Relaxed surfaces of Cu3AsS4 (P-43m)

Miller indices refer to the conventional cell with roughly a = 5.3 Å. A slab's termination, or an adsorbate's site, needn't be the most stable one. Unless it was free, the lattice is the bulk crystal's, which may come from another functional.

A (111) slab (3 As, 9 Cu and 12 S atoms), relaxed in RPBE with the first 12 atoms held:
24
Lattice="7.6194 0 0 3.8097 6.5986 0 0 0 21.1522" pbc="T T F"
As 7.619 4.399 5.599
S 0 0 5.742
Cu 1.882 1.087 6.112
Cu 5.738 1.087 6.112
Cu 3.81 4.426 6.112
S 5.744 3.316 6.572
S 9.495 3.316 6.572
S 7.619 6.564 6.572
As 0 0 8.931
Cu 3.81 0 8.931
Cu 1.905 3.299 8.931
Cu 5.715 3.299 8.931
S 3.81 2.2 9.698
S 7.619 2.175 9.778
S 5.693 5.511 9.778
S 9.546 5.511 9.778
As 3.81 2.2 12.038
Cu 7.619 2.242 12.145
Cu 5.751 5.478 12.145
Cu 9.487 5.478 12.145
S 7.619 4.399 12.703
S 1.95 1.126 12.826
S 5.669 1.126 12.826
S 3.81 4.347 12.826

A (111) slab with H added as an adsorbate (3 As, 9 Cu, 1 H and 12 S atoms), relaxed in RPBE with the first 12 atoms held:
25
Lattice="7.6194 0 0 3.8097 6.5986 0 0 0 21.1522" pbc="T T F"
As 7.619 4.399 5.599
S 0 0 5.742
Cu 1.882 1.087 6.112
Cu 5.738 1.087 6.112
Cu 3.81 4.426 6.112
S 5.744 3.316 6.572
S 9.495 3.316 6.572
S 7.619 6.564 6.572
As 0 0 8.931
Cu 3.81 0 8.931
Cu 1.905 3.299 8.931
Cu 5.715 3.299 8.931
S 3.81 2.199 9.709
S 7.619 2.171 9.776
S 5.69 5.513 9.776
S 9.549 5.513 9.777
Cu 7.619 2.128 12.138
As 3.809 2.199 12.061
Cu 5.653 5.534 12.138
Cu 9.584 5.533 12.14
S 7.616 4.397 12.639
S 1.952 1.127 12.878
S 5.667 1.127 12.878
S 3.81 4.344 12.878
H 7.606 4.392 13.993

A (111) slab with H added as an adsorbate (3 As, 9 Cu, 1 H and 12 S atoms), relaxed in RPBE with the first 12 atoms held:
25
Lattice="7.6194 0 0 3.8097 6.5986 0 0 0 21.1522" pbc="T T F"
S 1.946 1.124 5.876
S 5.673 1.124 5.876
S 3.81 4.351 5.876
S 7.619 4.399 5.964
As 3.81 2.2 6.646
Cu 7.619 2.255 6.559
Cu 5.762 5.471 6.559
Cu 9.477 5.471 6.559
S 7.619 2.237 8.931
S 5.747 5.48 8.931
S 9.492 5.48 8.931
S 3.81 2.2 8.984
Cu 5.727 3.306 9.747
Cu 9.512 3.306 9.747
Cu 7.619 6.585 9.747
As 0 0 9.769
S 5.739 3.313 12.119
S 9.5 3.313 12.119
S 7.619 6.571 12.119
Cu 1.907 1.101 12.67
Cu 5.712 1.101 12.67
Cu 3.81 4.396 12.67
As 7.619 4.399 13.079
S 0 0 13.383
H 0 0 14.742

A (111) slab with OH added as an adsorbate (3 As, 9 Cu, 1 H, 1 O and 12 S atoms), relaxed in RPBE with the first 12 atoms held:
26
Lattice="7.6194 0 0 3.8097 6.5986 0 0 0 21.1522" pbc="T T F"
S 1.946 1.124 5.876
S 5.673 1.124 5.876
S 3.81 4.351 5.876
S 7.619 4.399 5.964
As 3.81 2.2 6.646
Cu 7.619 2.255 6.559
Cu 5.762 5.471 6.559
Cu 9.477 5.471 6.559
S 7.619 2.237 8.931
S 5.747 5.48 8.931
S 9.492 5.48 8.931
S 3.81 2.2 8.984
Cu 3.806 0.002 9.762
As 7.618 0.001 9.788
Cu 5.713 3.302 9.765
Cu 9.522 3.3 9.769
S 3.831 0.143 12.101
S 2.036 3.224 12.121
S 5.604 3.206 12.104
Cu 1.82 1.02 12.632
Cu 5.845 1.022 12.633
As 7.652 4.385 12.603
Cu 3.838 4.505 12.631
S 3.831 6.582 13.43
O 7.761 4.334 14.407
H 6.986 4.789 14.787

A (111) slab with OH added as an adsorbate (3 As, 9 Cu, 1 H, 1 O and 12 S atoms), relaxed in RPBE with the first 12 atoms held:
26
Lattice="7.6194 0 0 3.8097 6.5986 0 0 0 21.1522" pbc="T T F"
As 7.619 4.399 5.599
S 0 0 5.742
Cu 1.882 1.087 6.112
Cu 5.738 1.087 6.112
Cu 3.81 4.426 6.112
S 5.744 3.316 6.572
S 9.495 3.316 6.572
S 7.619 6.564 6.572
As 0 0 8.931
Cu 3.81 0 8.931
Cu 1.905 3.299 8.931
Cu 5.715 3.299 8.931
S 3.811 2.2 9.703
S 7.622 2.186 9.764
S 5.704 5.507 9.764
S 9.544 5.51 9.778
As 3.809 2.199 12.052
Cu 7.623 2.153 12.107
Cu 5.676 5.525 12.107
Cu 9.539 5.507 12.145
S 7.601 4.389 12.715
S 1.952 1.127 12.862
S 5.663 1.13 12.868
S 3.81 4.339 12.868
O 7.634 4.408 14.417
H 6.826 3.941 14.706

A (111) slab with OH added as an adsorbate (3 As, 9 Cu, 1 H, 1 O and 12 S atoms), relaxed in RPBE with the first 12 atoms held:
26
Lattice="7.6194 0 0 3.8097 6.5986 0 0 0 21.1522" pbc="T T F"
S 1.946 1.124 5.876
S 5.673 1.124 5.876
S 3.81 4.351 5.876
S 7.619 4.399 5.964
As 3.81 2.2 6.646
Cu 7.619 2.255 6.559
Cu 5.762 5.471 6.559
Cu 9.477 5.471 6.559
S 7.619 2.237 8.931
S 5.747 5.48 8.931
S 9.492 5.48 8.931
S 3.81 2.2 8.984
As 3.809 6.594 9.741
Cu 5.752 3.331 9.754
Cu 9.489 3.332 9.767
Cu 7.62 6.579 9.769
S 7.615 6.559 12.038
S 5.742 3.252 12.156
S 9.46 3.255 12.161
S 3.806 6.55 12.285
Cu 1.934 1.03 12.359
Cu 5.676 1.021 12.398
Cu 3.788 4.335 12.451
As 7.564 4.011 13.437
O 7.413 2.535 14.583
H 8.183 2.548 15.181

A (111) slab (3 As, 9 Cu and 12 S atoms), relaxed in RPBE with the first 12 atoms held:
24
Lattice="7.6194 0 0 3.8097 6.5986 0 0 0 21.1522" pbc="T T F"
S 1.946 1.124 5.876
S 5.673 1.124 5.876
S 3.81 4.351 5.876
S 7.619 4.399 5.964
As 3.81 2.2 6.646
Cu 7.619 2.255 6.559
Cu 5.762 5.471 6.559
Cu 9.477 5.471 6.559
S 7.619 2.237 8.931
S 5.747 5.48 8.931
S 9.492 5.48 8.931
S 3.81 2.2 8.984
Cu 5.738 3.313 9.745
Cu 9.501 3.313 9.744
Cu 7.619 6.571 9.745
As 7.618 0.001 9.79
S 5.748 3.315 12.098
S 9.496 3.315 12.098
S 7.622 6.562 12.098
Cu 1.879 1.081 12.563
Cu 5.745 1.083 12.566
Cu 3.813 4.43 12.563
S 3.812 6.597 12.971
As 7.623 4.397 13.073

A (221) slab (5 As, 15 Cu and 20 S atoms), relaxed in RPBE with the first 16 atoms held:
40
Lattice="7.6194 0 0 3.8097 11.4291 0 0 0 22.6936" pbc="T T F"
S 1.937 1.248 9.779
S 5.682 1.248 9.779
Cu 3.81 2.54 10.236
As 7.619 2.54 10.236
S 3.81 9.535 10.723
S 7.619 9.557 10.662
Cu 5.715 10.794 11.134
Cu 9.524 10.794 11.134
S 5.682 6.328 11.575
S 9.557 6.328 11.575
Cu 3.81 7.619 12.032
As 7.619 7.619 12.032
S 3.81 3.207 12.458
S 7.619 3.186 12.519
Cu 1.905 4.445 12.93
Cu 5.715 4.445 12.93
S 3.81 10.489 7.126
S 7.619 10.813 7.085
Cu 1.892 0.015 7.917
Cu 5.727 0.015 7.917
S 5.703 7.552 8.036
S 9.536 7.552 8.036
Cu 7.619 8.92 8.306
As 3.81 8.711 8.511
S 7.619 4.36 8.918
S 3.81 4.417 9.02
Cu 1.961 5.611 9.32
Cu 5.658 5.611 9.32
Cu 7.619 1.11 13.328
S 1.968 0.036 13.401
S 5.651 0.036 13.401
As 3.81 1.417 13.999
S 3.81 8.265 14.279
Cu 5.74 9.399 14.305
Cu 9.499 9.399 14.305
S 7.619 8.242 14.514
S 2.019 5.057 15.193
S 5.601 5.057 15.193
Cu 7.619 6.077 15.189
As 3.81 6.367 15.783

A (221) slab (5 As, 15 Cu and 20 S atoms), relaxed in RPBE with the first 24 atoms held:
40
Lattice="7.6194 0 0 3.8097 11.4291 0 0 0 22.6936" pbc="T T F"
As 3.81 6.367 5.661
S 2.019 5.057 6.251
S 5.601 5.057 6.251
Cu 7.619 6.077 6.255
S 7.619 8.242 6.93
Cu 5.74 9.399 7.138
Cu 9.499 9.399 7.138
S 3.81 8.265 7.164
As 3.81 1.417 7.444
S 1.968 0.036 8.043
S 5.651 0.036 8.043
Cu 7.619 1.11 8.115
Cu 1.905 4.445 8.514
Cu 5.715 4.445 8.514
S 7.619 3.186 8.925
S 3.81 3.207 8.986
Cu 3.81 7.619 9.412
As 7.619 7.619 9.412
S 5.682 6.328 9.868
S 9.557 6.328 9.868
Cu 5.715 10.794 10.31
Cu 9.524 10.794 10.31
S 3.81 9.535 10.72
S 7.619 9.557 10.782
As 7.619 2.622 11.224
Cu 3.81 2.594 11.25
S 1.958 1.277 11.668
S 5.662 1.277 11.668
Cu 1.965 5.662 12.134
Cu 5.654 5.662 12.134
S 7.619 4.428 12.541
S 3.81 4.467 12.45
As 3.81 8.745 12.944
Cu 7.619 8.949 13.143
S 5.701 7.59 13.427
S 9.537 7.59 13.427
Cu 1.897 0.053 13.524
Cu 5.722 0.053 13.524
S 3.81 10.534 14.316
S 7.619 10.843 14.362

A (221) slab with H added as an adsorbate (5 As, 15 Cu, 1 H and 20 S atoms), relaxed in RPBE with the first 24 atoms held:
41
Lattice="7.6194 0 0 3.8097 11.4291 0 0 0 22.6936" pbc="T T F"
As 3.81 6.367 5.661
S 2.019 5.057 6.251
S 5.601 5.057 6.251
Cu 7.619 6.077 6.255
S 7.619 8.242 6.93
Cu 5.74 9.399 7.138
Cu 9.499 9.399 7.138
S 3.81 8.265 7.164
As 3.81 1.417 7.444
S 1.968 0.036 8.043
S 5.651 0.036 8.043
Cu 7.619 1.11 8.115
Cu 1.905 4.445 8.514
Cu 5.715 4.445 8.514
S 7.619 3.186 8.925
S 3.81 3.207 8.986
Cu 3.81 7.619 9.412
As 7.619 7.619 9.412
S 5.682 6.328 9.868
S 9.557 6.328 9.868
Cu 5.715 10.794 10.31
Cu 9.524 10.794 10.31
S 3.81 9.535 10.72
S 7.619 9.557 10.782
Cu 3.809 2.525 11.206
As 7.62 2.618 11.24
S 1.956 1.268 11.681
S 5.664 1.269 11.68
Cu 5.77 5.75 12.147
Cu 9.466 5.749 12.147
S 3.809 4.526 12.38
S 7.619 4.419 12.592
As 3.811 8.771 12.962
Cu 7.621 8.995 13.161
S 5.708 7.63 13.464
S 9.534 7.629 13.464
Cu 1.889 0.062 13.551
Cu 5.73 0.063 13.551
H 3.809 4.164 13.685
S 3.81 10.555 14.349
S 7.62 10.889 14.386

A (221) slab with H added as an adsorbate (5 As, 15 Cu, 1 H and 20 S atoms), relaxed in RPBE with the first 24 atoms held:
41
Lattice="7.6194 0 0 3.8097 11.4291 0 0 0 22.6936" pbc="T T F"
As 3.81 6.367 5.661
S 2.019 5.057 6.251
S 5.601 5.057 6.251
Cu 7.619 6.077 6.255
S 7.619 8.242 6.93
Cu 5.74 9.399 7.138
Cu 9.499 9.399 7.138
S 3.81 8.265 7.164
As 3.81 1.417 7.444
S 1.968 0.036 8.043
S 5.651 0.036 8.043
Cu 7.619 1.11 8.115
Cu 1.905 4.445 8.514
Cu 5.715 4.445 8.514
S 7.619 3.186 8.925
S 3.81 3.207 8.986
Cu 3.81 7.619 9.412
As 7.619 7.619 9.412
S 5.682 6.328 9.868
S 9.557 6.328 9.868
Cu 5.715 10.794 10.31
Cu 9.524 10.794 10.31
S 3.81 9.535 10.72
S 7.619 9.557 10.782
As 7.619 2.58 11.216
Cu 3.81 2.593 11.258
S 1.942 1.267 11.677
S 5.676 1.266 11.677
Cu 1.948 5.677 12.142
Cu 5.671 5.676 12.142
S 3.809 4.482 12.425
S 7.619 4.383 12.535
Cu 7.62 8.336 12.71
As 3.81 8.788 12.942
S 5.67 7.566 13.531
S 9.57 7.567 13.532
Cu 1.904 0.214 13.694
Cu 5.717 0.214 13.693
S 3.81 10.577 14.304
S 3.811 0.411 14.851
H 7.623 10.644 15.491

A (221) slab with OH added as an adsorbate (5 As, 15 Cu, 1 H, 1 O and 20 S atoms), relaxed in RPBE with the first 24 atoms held:
42
Lattice="7.6194 0 0 3.8097 11.4291 0 0 0 22.6936" pbc="T T F"
S 7.619 10.813 5.835
S 3.81 10.489 5.876
Cu 1.892 0.015 6.667
Cu 5.727 0.015 6.667
S 5.703 7.552 6.786
S 9.536 7.552 6.786
Cu 7.619 8.92 7.056
As 3.81 8.711 7.261
S 7.619 4.36 7.668
S 3.81 4.417 7.77
Cu 1.961 5.611 8.07
Cu 5.658 5.611 8.07
S 1.937 1.248 8.529
S 5.682 1.248 8.529
Cu 3.81 2.54 8.986
As 7.619 2.54 8.986
S 7.619 9.557 9.412
S 3.81 9.535 9.473
Cu 5.715 10.794 9.884
Cu 9.524 10.794 9.884
S 5.682 6.328 10.325
S 9.557 6.328 10.325
Cu 3.81 7.619 10.782
As 7.619 7.619 10.782
S 3.809 3.091 11.286
S 7.616 3.226 11.28
Cu 1.922 4.464 11.776
Cu 5.688 4.473 11.788
Cu 7.633 1.115 12.06
S 5.777 11.403 12.163
S 9.479 11.416 12.154
As 3.815 1.324 12.8
S 3.822 8.459 12.998
Cu 9.42 9.449 13.328
Cu 5.85 9.432 13.351
S 1.872 5.239 13.967
S 5.733 5.234 13.993
Cu 7.606 6.545 14.061
As 3.81 6.428 14.163
S 7.648 8.76 14.445
O 3.877 6.916 15.896
H 3.011 7.294 16.143

A (221) slab with OH added as an adsorbate (5 As, 15 Cu, 1 H, 1 O and 20 S atoms), relaxed in RPBE with the first 24 atoms held:
42
Lattice="7.6194 0 0 3.8097 11.4291 0 0 0 22.6936" pbc="T T F"
As 3.81 6.367 5.661
S 2.019 5.057 6.251
S 5.601 5.057 6.251
Cu 7.619 6.077 6.255
S 7.619 8.242 6.93
Cu 5.74 9.399 7.138
Cu 9.499 9.399 7.138
S 3.81 8.265 7.164
As 3.81 1.417 7.444
S 1.968 0.036 8.043
S 5.651 0.036 8.043
Cu 7.619 1.11 8.115
Cu 1.905 4.445 8.514
Cu 5.715 4.445 8.514
S 7.619 3.186 8.925
S 3.81 3.207 8.986
Cu 3.81 7.619 9.412
As 7.619 7.619 9.412
S 5.682 6.328 9.868
S 9.557 6.328 9.868
Cu 5.715 10.794 10.31
Cu 9.524 10.794 10.31
S 3.81 9.535 10.72
S 7.619 9.557 10.782
Cu 3.81 2.557 11.218
As 7.619 2.616 11.232
S 1.954 1.274 11.682
S 5.665 1.274 11.681
Cu 5.744 5.724 12.12
Cu 9.494 5.724 12.119
S 3.809 4.509 12.426
S 7.619 4.416 12.581
As 3.809 8.762 12.951
Cu 7.619 8.968 13.16
S 5.694 7.602 13.466
S 9.544 7.602 13.466
Cu 1.895 0.066 13.551
Cu 5.724 0.066 13.551
O 3.808 4.009 14.054
S 3.809 10.551 14.333
S 7.619 10.86 14.38
H 3.811 4.829 14.585

A (221) slab (5 As, 15 Cu and 20 S atoms), relaxed in RPBE with the first 24 atoms held:
40
Lattice="7.6194 0 0 3.8097 11.4291 0 0 0 22.6936" pbc="T T F"
S 7.619 10.813 5.835
S 3.81 10.489 5.876
Cu 1.892 0.015 6.667
Cu 5.727 0.015 6.667
S 5.703 7.552 6.786
S 9.536 7.552 6.786
Cu 7.619 8.92 7.056
As 3.81 8.711 7.261
S 7.619 4.36 7.668
S 3.81 4.417 7.77
Cu 1.961 5.611 8.07
Cu 5.658 5.611 8.07
S 1.937 1.248 8.529
S 5.682 1.248 8.529
Cu 3.81 2.54 8.986
As 7.619 2.54 8.986
S 7.619 9.557 9.412
S 3.81 9.535 9.473
Cu 5.715 10.794 9.884
Cu 9.524 10.794 9.884
S 5.682 6.328 10.325
S 9.557 6.328 10.325
Cu 3.81 7.619 10.782
As 7.619 7.619 10.782
S 7.619 3.289 11.246
S 3.809 3.11 11.262
Cu 1.973 4.504 11.775
Cu 5.645 4.504 11.776
Cu 7.619 1.208 12.055
S 1.936 0.046 12.152
S 5.683 0.046 12.153
As 3.809 1.365 12.791
S 3.81 8.268 13.035
Cu 9.506 9.412 13.05
Cu 5.733 9.412 13.051
S 7.62 8.271 13.275
S 2.02 5.103 14.01
S 5.596 5.1 14.013
Cu 7.616 6.117 13.98
As 3.809 6.424 14.588

A (110) slab (2 As, 6 Cu and 8 S atoms), relaxed in RPBE with the first 8 atoms held:
16
Lattice="5.3877 0 0 0 7.6194 0 0 0 19.8871" pbc="T T F"
As 0 0 9.007
S 4.018 1.937 9.007
Cu 0 3.81 9.007
S 4.018 5.682 9.007
S 1.37 0 10.945
Cu 2.694 1.905 10.912
S 1.37 3.81 10.88
Cu 2.694 5.715 10.912
S 1.204 0 7.094
S 1.349 3.81 7.132
Cu 2.308 1.905 7.578
Cu 2.308 5.715 7.578
Cu 4.963 0 12.379
S 4.039 2.021 12.814
S 4.039 5.598 12.814
As 0.103 3.81 12.893

A (110) slab (2 As, 6 Cu and 8 S atoms), relaxed in RPBE with the first 8 atoms held:
16
Lattice="5.3877 0 0 0 7.6194 0 0 0 19.8871" pbc="T T F"
S 1.204 0 5.844
S 1.349 3.81 5.882
Cu 2.308 1.905 6.328
Cu 2.308 5.715 6.328
As 0 0 7.757
S 4.018 1.937 7.757
Cu 0 3.81 7.757
S 4.018 5.682 7.757
S 1.384 0 9.678
Cu 2.694 1.948 9.743
S 1.29 3.81 9.686
Cu 2.694 5.671 9.743
Cu 4.99 0 11.131
S 4.034 2.005 11.616
S 4.034 5.614 11.616
As 0.08 3.81 11.712

A (110) slab (2 As, 6 Cu and 8 S atoms), relaxed in RPBE with the first 8 atoms held:
16
Lattice="5.3877 0 0 0 7.6194 0 0 0 19.8871" pbc="T T F"
As 0.103 3.81 5.744
S 4.039 2.021 5.823
S 4.039 5.598 5.823
Cu 4.963 0 6.258
S 1.37 0 7.692
Cu 2.694 1.905 7.725
Cu 2.694 5.715 7.725
S 1.37 3.81 7.757
As 5.377 0 9.608
S 4.074 1.995 9.637
S 4.074 5.624 9.637
Cu 0.173 3.81 9.81
Cu 2.351 1.903 11.036
Cu 2.351 5.717 11.036
S 1.226 0 11.491
S 1.482 3.81 11.653

A (110) slab with H added as an adsorbate (2 As, 6 Cu, 1 H and 8 S atoms), relaxed in RPBE with the first 8 atoms held:
17
Lattice="5.3877 0 0 0 7.6194 0 0 0 19.8871" pbc="T T F"
As 0.103 3.81 5.744
S 4.039 2.021 5.823
S 4.039 5.598 5.823
Cu 4.963 0 6.258
S 1.37 0 7.692
Cu 2.694 1.905 7.725
Cu 2.694 5.715 7.725
S 1.37 3.81 7.757
As 5.387 0 9.629
S 4.096 1.963 9.635
S 4.096 5.656 9.635
Cu 0.118 3.81 9.723
Cu 2.409 1.744 11.052
Cu 2.409 5.875 11.052
S 1.135 0 11.607
S 1.631 3.81 11.579
H 0.7 3.81 12.566

A (110) slab with H added as an adsorbate (2 As, 6 Cu, 1 H and 8 S atoms), relaxed in RPBE with the first 8 atoms held:
17
Lattice="5.3877 0 0 0 7.6194 0 0 0 19.8871" pbc="T T F"
S 1.204 0 5.844
S 1.349 3.81 5.882
Cu 2.308 1.905 6.328
Cu 2.308 5.715 6.328
As 0 0 7.757
S 4.018 1.937 7.757
Cu 0 3.81 7.757
S 4.018 5.682 7.757
S 1.421 0.033 9.683
S 1.296 3.782 9.727
Cu 2.679 5.683 9.673
Cu 2.822 1.94 9.768
Cu 5.091 0.233 11.13
S 4.217 5.747 11.465
S 4.049 2.092 11.751
As 0.274 3.686 11.763
H 3.541 5.595 12.633

A (110) slab with OH added as an adsorbate (2 As, 6 Cu, 1 H, 1 O and 8 S atoms), relaxed in RPBE with the first 8 atoms held:
18
Lattice="5.3877 0 0 0 7.6194 0 0 0 19.8871" pbc="T T F"
S 1.204 0 5.844
S 1.349 3.81 5.882
Cu 2.308 1.905 6.328
Cu 2.308 5.715 6.328
As 0 0 7.757
S 4.018 1.937 7.757
Cu 0 3.81 7.757
S 4.018 5.682 7.757
S 1.382 0 9.678
S 1.353 3.812 9.677
Cu 2.782 1.88 9.756
Cu 2.787 5.732 9.765
Cu 5.006 0.01 11.122
As 5.324 3.838 11.459
S 4.02 1.961 11.717
S 4.03 5.681 11.733
H 1.77 3.393 12.793
O 0.948 3.904 12.941

A (110) slab with OH added as an adsorbate (2 As, 6 Cu, 1 H, 1 O and 8 S atoms), relaxed in RPBE with the first 8 atoms held:
18
Lattice="5.3877 0 0 0 7.6194 0 0 0 19.8871" pbc="T T F"
As 0.103 3.81 5.744
S 4.039 2.021 5.823
S 4.039 5.598 5.823
Cu 4.963 0 6.258
S 1.37 0 7.692
Cu 2.694 1.905 7.725
Cu 2.694 5.715 7.725
S 1.37 3.81 7.757
As 5.377 0 9.635
S 4.086 1.982 9.647
S 4.087 5.638 9.649
Cu 0.156 3.808 9.735
Cu 2.381 1.789 11.044
Cu 2.381 5.832 11.046
S 1.143 0.002 11.6
S 1.574 3.81 11.6
H 5.041 3.843 12.679
O 0.576 3.805 12.994
